Relaxed structures from a DFT study of Cu(vtms) adsorbed on Cu(111)

They can include metastable forms and reference structures, such as a clean host or a free molecule. Learned potentials proposed many of the starting structures, and made any amorphous part.

A slab (C5Cu65H12Si), relaxed in rev-vdW-DF2 with the first 32 atoms held:
83
Lattice="10.2041 0 0 -5.102 8.837 0 0 0 27.5" pbc="T T F"
Cu 1.276 0.736 6
Cu 3.826 0.736 6
Cu 6.378 0.736 6
Cu 8.929 0.736 6
Cu 0 2.946 6
Cu 2.551 2.946 6
Cu 5.102 2.946 6
Cu 7.653 2.946 6
Cu -1.276 5.155 6
Cu 1.275 5.155 6
Cu 3.826 5.155 6
Cu 6.378 5.155 6
Cu -2.551 7.364 6
Cu 0 7.364 6
Cu 2.551 7.364 6
Cu 5.102 7.364 6
Cu 0 0 8.083
Cu 2.551 0 8.083
Cu 5.102 0 8.083
Cu 7.653 0 8.083
Cu -1.276 2.209 8.083
Cu 1.275 2.209 8.083
Cu 3.826 2.209 8.083
Cu 6.378 2.209 8.083
Cu -2.551 4.418 8.083
Cu 0 4.418 8.083
Cu 2.551 4.418 8.083
Cu 5.102 4.418 8.083
Cu -3.827 6.628 8.083
Cu -1.276 6.628 8.083
Cu 1.276 6.628 8.083
Cu 3.826 6.628 8.083
Cu -0.035 1.492 10.149
Cu -0.035 5.906 10.135
Cu 2.521 5.909 10.138
Cu -1.307 8.118 10.146
Cu 1.245 8.122 10.133
Cu 2.515 1.492 10.151
Cu 5.072 1.49 10.159
Cu 7.619 1.491 10.158
Cu -1.308 3.702 10.157
Cu 1.24 3.701 10.15
Cu 3.792 3.703 10.159
Cu 6.346 3.701 10.156
Cu -2.581 5.908 10.16
Cu 5.067 5.91 10.161
Cu -3.862 8.12 10.153
Cu 3.791 8.12 10.153
Cu 6.34 0.747 12.231
Cu 1.233 0.76 12.22
Cu 3.782 0.762 12.209
Cu 8.893 0.762 12.222
Cu -0.042 2.963 12.221
Cu 2.511 2.965 12.217
Cu 5.064 2.968 12.217
Cu 7.616 2.968 12.223
Cu -1.306 5.18 12.234
Cu 1.236 5.162 12.204
Cu 3.781 5.181 12.234
Cu 6.34 5.176 12.223
Cu -2.595 7.388 12.212
Cu -0.051 7.395 12.194
Cu 2.52 7.395 12.213
Cu 5.063 7.388 12.219
Cu 1.202 6.666 14.125
H 6.144 1.251 14.802
H -1.496 8.225 14.915
C 6.19 1.247 15.904
H -0.208 5.543 15.943
H 1.516 4.868 15.96
C 0.867 5.75 15.953
C -1.455 8.302 16.015
H 7.25 1.333 16.191
C 1.354 7.027 16.169
H 3.026 0.327 16.307
H 5.668 2.15 16.259
H 2.441 7.115 16.317
H -1.923 7.398 16.434
Si 0.306 8.537 16.62
C 0.333 8.638 18.503
H 4.86 0.674 18.849
H 1.36 8.74 18.885
H -0.109 7.738 18.955

A slab (C5Cu65H12Si), relaxed in rev-vdW-DF2 with the first 32 atoms held:
83
Lattice="10.2041 0 0 -5.102 8.837 0 0 0 27.5" pbc="T T F"
Cu 1.276 0.736 6
Cu 3.826 0.736 6
Cu 6.378 0.736 6
Cu 8.929 0.736 6
Cu 0 2.946 6
Cu 2.551 2.946 6
Cu 5.102 2.946 6
Cu 7.653 2.946 6
Cu -1.276 5.155 6
Cu 1.275 5.155 6
Cu 3.826 5.155 6
Cu 6.378 5.155 6
Cu -2.551 7.364 6
Cu 0 7.364 6
Cu 2.551 7.364 6
Cu 5.102 7.364 6
Cu 0 0 8.083
Cu 2.551 0 8.083
Cu 5.102 0 8.083
Cu 7.653 0 8.083
Cu -1.276 2.209 8.083
Cu 1.275 2.209 8.083
Cu 3.826 2.209 8.083
Cu 6.378 2.209 8.083
Cu -2.551 4.418 8.083
Cu 0 4.418 8.083
Cu 2.551 4.418 8.083
Cu 5.102 4.418 8.083
Cu -3.827 6.628 8.083
Cu -1.276 6.628 8.083
Cu 1.276 6.628 8.083
Cu 3.826 6.628 8.083
Cu 2.515 1.489 10.134
Cu 5.072 1.491 10.136
Cu 1.244 3.7 10.149
Cu 3.795 3.704 10.137
Cu -2.585 5.91 10.149
Cu -1.31 8.121 10.149
Cu -0.029 1.491 10.162
Cu 7.62 1.492 10.159
Cu -1.309 3.701 10.153
Cu 6.343 3.702 10.151
Cu -0.034 5.91 10.151
Cu 2.521 5.908 10.16
Cu 5.068 5.91 10.157
Cu -3.861 8.123 10.159
Cu 1.243 8.121 10.158
Cu 3.795 8.119 10.156
Cu 3.784 0.748 12.204
Cu 1.247 0.765 12.242
Cu 6.333 0.763 12.227
Cu 8.892 0.757 12.222
Cu -0.043 2.97 12.219
Cu 2.497 2.975 12.201
Cu 5.074 2.976 12.207
Cu 7.616 2.97 12.217
Cu -1.316 5.178 12.218
Cu 1.233 5.18 12.216
Cu 3.789 5.169 12.235
Cu 6.341 5.181 12.22
Cu -2.592 7.382 12.213
Cu -0.039 7.383 12.208
Cu 2.515 7.386 12.221
Cu 5.064 7.386 12.226
Cu 3.754 2.235 14.125
H -2.004 7.725 14.784
H 6.011 0.067 14.945
H 5.403 2.971 15.943
C -2.061 7.726 15.885
C 5.935 -0.001 16.043
C 4.31 3.036 15.954
H 3.9 4.051 15.959
C 3.522 1.919 16.17
H -1.773 6.721 16.233
H -3.115 7.892 16.162
H 2.446 2.103 16.317
H 1.222 7.848 16.337
H 6.604 0.76 16.475
Si 4.162 0.197 16.624
C 4.083 0.102 18.505
H 3.056 0.251 18.871
H -0.679 7.951 18.854
H 4.723 0.866 18.969

A slab (C5Cu65H12Si), relaxed in rev-vdW-DF2 with the first 32 atoms held:
83
Lattice="10.2041 0 0 -5.102 8.837 0 0 0 27.5" pbc="T T F"
Cu 1.276 0.736 6
Cu 3.826 0.736 6
Cu 6.378 0.736 6
Cu 8.929 0.736 6
Cu 0 2.946 6
Cu 2.551 2.946 6
Cu 5.102 2.946 6
Cu 7.653 2.946 6
Cu -1.276 5.155 6
Cu 1.275 5.155 6
Cu 3.826 5.155 6
Cu 6.378 5.155 6
Cu -2.551 7.364 6
Cu 0 7.364 6
Cu 2.551 7.364 6
Cu 5.102 7.364 6
Cu 0 0 8.083
Cu 2.551 0 8.083
Cu 5.102 0 8.083
Cu 7.653 0 8.083
Cu -1.276 2.209 8.083
Cu 1.275 2.209 8.083
Cu 3.826 2.209 8.083
Cu 6.378 2.209 8.083
Cu -2.551 4.418 8.083
Cu 0 4.418 8.083
Cu 2.551 4.418 8.083
Cu 5.102 4.418 8.083
Cu -3.827 6.628 8.083
Cu -1.276 6.628 8.083
Cu 1.276 6.628 8.083
Cu 3.826 6.628 8.083
Cu 1.241 3.697 10.136
Cu 3.796 3.7 10.137
Cu -0.031 5.909 10.147
Cu 2.521 5.914 10.133
Cu -3.861 8.121 10.15
Cu -0.033 1.492 10.156
Cu 2.516 1.493 10.152
Cu 5.068 1.494 10.16
Cu 7.622 1.492 10.156
Cu -1.306 3.7 10.159
Cu 6.343 3.701 10.161
Cu -2.586 5.912 10.152
Cu 5.068 5.912 10.152
Cu -1.31 8.121 10.152
Cu 1.247 8.118 10.159
Cu 3.792 8.119 10.159
Cu 1.234 0.756 12.222
Cu 3.786 0.757 12.217
Cu 6.341 0.76 12.217
Cu 8.891 0.758 12.226
Cu -0.032 2.969 12.229
Cu 2.512 2.956 12.21
Cu 5.056 2.973 12.235
Cu 7.615 2.967 12.223
Cu -1.318 5.179 12.21
Cu 1.228 5.186 12.199
Cu 3.799 5.189 12.205
Cu 6.341 5.181 12.217
Cu -2.592 7.389 12.221
Cu -0.044 7.389 12.209
Cu 2.515 7.373 12.238
Cu 5.068 7.392 12.223
Cu 2.511 4.481 14.127
H 1.271 7.673 14.809
H -0.546 5.093 14.911
H 1.518 2.965 15.935
C 1.3 7.683 15.911
H 3.367 2.871 15.961
C 2.473 3.502 15.952
C -0.538 5.184 16.011
C 2.529 4.867 16.173
H 2.268 8.112 16.214
H 3.532 5.295 16.327
H -1.401 5.807 16.293
H 0.505 8.364 16.257
H -0.701 4.18 16.433
Si 1.054 5.965 16.622
C 1.047 6.064 18.505
H 1.987 6.487 18.889
H 0.223 6.707 18.853
H 0.915 5.069 18.954

A slab (C5Cu65H12Si), relaxed in rev-vdW-DF2 with the first 32 atoms held:
83
Lattice="10.2041 0 0 -5.102 8.837 0 0 0 27.5" pbc="T T F"
Cu 1.276 0.736 6
Cu 3.826 0.736 6
Cu 6.378 0.736 6
Cu 8.929 0.736 6
Cu 0 2.946 6
Cu 2.551 2.946 6
Cu 5.102 2.946 6
Cu 7.653 2.946 6
Cu -1.276 5.155 6
Cu 1.275 5.155 6
Cu 3.826 5.155 6
Cu 6.378 5.155 6
Cu -2.551 7.364 6
Cu 0 7.364 6
Cu 2.551 7.364 6
Cu 5.102 7.364 6
Cu 0 0 8.083
Cu 2.551 0 8.083
Cu 5.102 0 8.083
Cu 7.653 0 8.083
Cu -1.276 2.209 8.083
Cu 1.275 2.209 8.083
Cu 3.826 2.209 8.083
Cu 6.378 2.209 8.083
Cu -2.551 4.418 8.083
Cu 0 4.418 8.083
Cu 2.551 4.418 8.083
Cu 5.102 4.418 8.083
Cu -3.827 6.628 8.083
Cu -1.276 6.628 8.083
Cu 1.276 6.628 8.083
Cu 3.826 6.628 8.083
Cu 5.068 1.488 10.137
Cu 7.623 1.49 10.137
Cu 3.797 3.699 10.147
Cu 6.347 3.705 10.132
Cu -0.034 5.912 10.149
Cu -0.035 1.492 10.161
Cu 2.52 1.49 10.158
Cu -1.309 3.703 10.15
Cu 1.242 3.703 10.151
Cu -2.585 5.909 10.16
Cu 2.517 5.912 10.152
Cu 5.074 5.909 10.16
Cu -3.857 8.119 10.155
Cu -1.308 8.12 10.156
Cu 1.24 8.122 10.152
Cu 3.793 8.122 10.16
Cu 6.339 0.748 12.214
Cu 1.237 0.758 12.222
Cu 3.794 0.76 12.227
Cu 8.882 0.764 12.236
Cu -0.035 2.972 12.217
Cu 2.51 2.97 12.209
Cu 5.056 2.976 12.201
Cu 7.628 2.981 12.199
Cu -1.309 5.183 12.222
Cu 1.235 5.18 12.22
Cu 3.784 5.18 12.208
Cu 6.342 5.164 12.239
Cu -2.589 7.386 12.227
Cu -0.041 7.384 12.222
Cu 2.511 7.386 12.217
Cu 5.066 7.388 12.217
Cu 6.355 2.283 14.127
H 4.579 5.224 14.772
H 3.236 2.368 14.913
C 4.603 5.256 15.874
H 5.64 0.648 15.963
H 7.477 0.878 15.983
C 6.487 1.343 15.968
C 3.229 2.476 16.011
C 6.305 2.7 16.167
H 3.7 5.791 16.21
H 5.481 5.853 16.168
H 2.271 2.944 16.288
H 7.219 3.298 16.311
H 3.244 1.465 16.448
Si 4.661 3.531 16.607
C 4.638 3.651 18.488
H 3.714 4.145 18.829
H 5.489 4.237 18.864
H 4.682 2.654 18.951

A slab (C5Cu65H12Si), relaxed in rev-vdW-DF2 with the first 32 atoms held:
83
Lattice="10.2041 0 0 -5.102 8.837 0 0 0 27.5" pbc="T T F"
Cu 1.276 0.736 6
Cu 3.826 0.736 6
Cu 6.378 0.736 6
Cu 8.929 0.736 6
Cu 0 2.946 6
Cu 2.551 2.946 6
Cu 5.102 2.946 6
Cu 7.653 2.946 6
Cu -1.276 5.155 6
Cu 1.275 5.155 6
Cu 3.826 5.155 6
Cu 6.378 5.155 6
Cu -2.551 7.364 6
Cu 0 7.364 6
Cu 2.551 7.364 6
Cu 5.102 7.364 6
Cu 0 0 8.083
Cu 2.551 0 8.083
Cu 5.102 0 8.083
Cu 7.653 0 8.083
Cu -1.276 2.209 8.083
Cu 1.275 2.209 8.083
Cu 3.826 2.209 8.083
Cu 6.378 2.209 8.083
Cu -2.551 4.418 8.083
Cu 0 4.418 8.083
Cu 2.551 4.418 8.083
Cu 5.102 4.418 8.083
Cu -3.827 6.628 8.083
Cu -1.276 6.628 8.083
Cu 1.276 6.628 8.083
Cu 3.826 6.628 8.083
Cu -0.03 1.491 10.136
Cu 7.617 1.489 10.134
Cu -1.307 3.704 10.137
Cu 6.347 3.699 10.15
Cu 2.517 5.91 10.148
Cu 3.792 8.121 10.149
Cu 2.518 1.492 10.159
Cu 5.073 1.49 10.162
Cu 1.241 3.701 10.152
Cu 3.793 3.7 10.152
Cu -2.581 5.908 10.16
Cu -0.034 5.91 10.158
Cu 5.068 5.909 10.151
Cu -3.858 8.121 10.157
Cu -1.307 8.119 10.156
Cu 1.241 8.123 10.158
Cu 8.887 0.747 12.202
Cu 1.231 0.762 12.226
Cu 3.79 0.757 12.222
Cu 6.349 0.764 12.242
Cu -0.028 2.975 12.207
Cu 2.514 2.969 12.217
Cu 5.059 2.97 12.219
Cu 7.6 2.974 12.203
Cu -1.313 5.168 12.235
Cu 1.238 5.18 12.22
Cu 3.786 5.177 12.217
Cu 6.336 5.179 12.216
Cu -2.587 7.385 12.22
Cu -0.038 7.386 12.227
Cu 2.51 7.381 12.213
Cu 5.064 7.383 12.206
Cu 8.86 2.229 14.126
H 3.264 7.667 14.762
H 1.008 0.147 14.931
H 0.281 3.012 15.95
C 3.192 7.67 15.863
C 0.935 0.064 16.029
C -0.814 3.031 15.961
H -1.265 4.029 15.977
H 2.131 7.799 16.126
C 8.648 1.882 16.168
H 3.512 6.678 16.219
H 7.566 2.021 16.318
H -3.739 7.926 16.31
H 1.573 0.847 16.47
Si 9.359 0.184 16.609
C 9.283 0.073 18.489
H 4.566 7.937 18.833
H 8.25 0.173 18.856
H -0.317 0.863 18.96
